Relaxed structures: Hf(0001) on HfC(110) (rock salt structure)

The metal film is strained to fit the substrate, and the learned potential PET-MAD placed it. DFT then relaxed the substrate's upper half and the film's two nearest planes, with the rest of the film rigid.

The strained film alone (40 Hf atoms), relaxed in r2SCAN+rVV10:
40
Lattice="3.2741 4.6302 0 -13.0963 9.2605 0 0 0 27.3281" pbc="T T F"
Hf -5.139 4.929 14.242
Hf -2.255 6.368 14.237
Hf -2.577 3.097 14.263
Hf 0.138 4.544 14.28
Hf -7.656 6.567 14.277
Hf -4.849 8.162 14.26
Hf -10.823 10.857 14.259
Hf -7.867 12.244 14.264
Hf 2.824 4.781 14.389
Hf -8.327 9.189 14.394
Hf 1.246 3.094 16.638
Hf -4.389 3.261 16.627
Hf -4.071 6.51 16.625
Hf -9.392 7.133 16.641
Hf -1.733 1.549 16.686
Hf -1.528 4.734 16.67
Hf -6.921 5.077 16.674
Hf -6.572 8.433 16.686
Hf -11.857 9.185 16.696
Hf -9.094 10.701 16.701
Hf -0.561 3.135 19.255
Hf 2.385 4.524 19.255
Hf -3.181 4.987 19.255
Hf -0.234 6.376 19.255
Hf -5.8 6.839 19.255
Hf -2.853 8.228 19.255
Hf -8.419 8.691 19.255
Hf -5.473 10.08 19.255
Hf -11.038 10.543 19.255
Hf -8.092 11.932 19.255
Hf -1.653 1.591 21.769
Hf 1.294 2.98 21.769
Hf -4.272 3.443 21.769
Hf -1.325 4.832 21.769
Hf -6.891 5.295 21.769
Hf -3.945 6.685 21.769
Hf -9.511 7.148 21.769
Hf -6.564 8.537 21.769
Hf -12.13 9 21.769
Hf -9.183 10.389 21.769

The substrate's slab alone (30 C and 30 Hf atoms), relaxed in r2SCAN+rVV10:
60
Lattice="3.2741 4.6302 0 -13.0963 9.2605 0 0 0 27.3281" pbc="T T F"
C -3.274 2.315 5.5
C 0 2.315 5.5
C -9.822 6.945 5.5
C -6.548 6.945 5.5
C -3.274 6.945 5.5
C -9.822 11.575 5.5
Hf 0 0.001 5.58
Hf -6.548 4.631 5.58
Hf -3.274 4.631 5.58
Hf 0 4.631 5.58
Hf -9.822 9.261 5.58
Hf -6.548 9.261 5.58
C -4.911 4.631 7.022
C -1.637 4.631 7.022
C 1.637 4.631 7.022
C -11.46 9.261 7.022
C -8.186 9.261 7.022
C -4.911 9.261 7.022
Hf -1.637 2.316 7.056
Hf 1.637 2.316 7.056
Hf -8.185 6.946 7.056
Hf -4.911 6.946 7.056
Hf -1.637 6.946 7.056
Hf -8.185 11.576 7.056
Hf 0 0 8.716
C -3.274 2.315 8.716
C 0 2.315 8.716
Hf -6.548 4.63 8.716
Hf -3.274 4.63 8.716
Hf 0 4.63 8.716
C -9.822 6.945 8.716
C -6.548 6.945 8.716
C -3.274 6.945 8.716
Hf -9.822 9.261 8.716
Hf -6.548 9.261 8.716
C -9.822 11.576 8.716
Hf -1.637 2.316 10.376
Hf 1.637 2.316 10.376
C -4.911 4.631 10.41
C -1.637 4.631 10.41
C 1.637 4.631 10.41
Hf -8.186 6.946 10.376
Hf -4.911 6.946 10.376
Hf -1.637 6.946 10.376
C -11.459 9.262 10.41
C -8.185 9.262 10.41
C -4.911 9.262 10.41
Hf -8.186 11.576 10.376
Hf 0 0.001 11.851
C -3.274 2.315 11.931
C 0 2.315 11.931
Hf -6.548 4.631 11.851
Hf -3.274 4.631 11.851
Hf 0 4.631 11.851
C -9.822 6.945 11.931
C -6.548 6.945 11.931
C -3.274 6.945 11.931
Hf -9.822 9.262 11.851
Hf -6.548 9.262 11.851
C -9.822 11.575 11.931

The strained film alone (40 Hf atoms), relaxed in r2SCAN+rVV10:
40
Lattice="3.2741 4.6302 0 -13.0963 9.2605 0 0 0 27.3281" pbc="T T F"
Hf 0.108 3.283 14.242
Hf 3.054 4.672 14.242
Hf -2.511 5.135 14.242
Hf 0.435 6.524 14.242
Hf -5.131 6.987 14.242
Hf -2.184 8.376 14.242
Hf -7.75 8.839 14.242
Hf -4.803 10.228 14.242
Hf -10.369 10.691 14.242
Hf -7.423 12.08 14.242
Hf -0.967 1.762 16.582
Hf 1.98 3.151 16.582
Hf -3.586 3.614 16.582
Hf -0.64 5.003 16.582
Hf -6.206 5.466 16.582
Hf -3.259 6.855 16.582
Hf -8.825 7.318 16.582
Hf -5.878 8.707 16.582
Hf -11.444 9.17 16.582
Hf -8.497 10.56 16.582
Hf 0.095 3.266 19.176
Hf 3.041 4.656 19.176
Hf -2.525 5.118 19.176
Hf 0.422 6.508 19.176
Hf -5.144 6.971 19.176
Hf -2.197 8.36 19.176
Hf -7.763 8.823 19.176
Hf -4.816 10.212 19.176
Hf -10.382 10.675 19.176
Hf -7.436 12.064 19.176
Hf -0.997 1.723 21.69
Hf 1.95 3.112 21.69
Hf -3.616 3.575 21.69
Hf -0.669 4.964 21.69
Hf -6.235 5.427 21.69
Hf -3.288 6.816 21.69
Hf -8.854 7.279 21.69
Hf -5.908 8.668 21.69
Hf -11.474 9.131 21.69
Hf -8.527 10.52 21.69
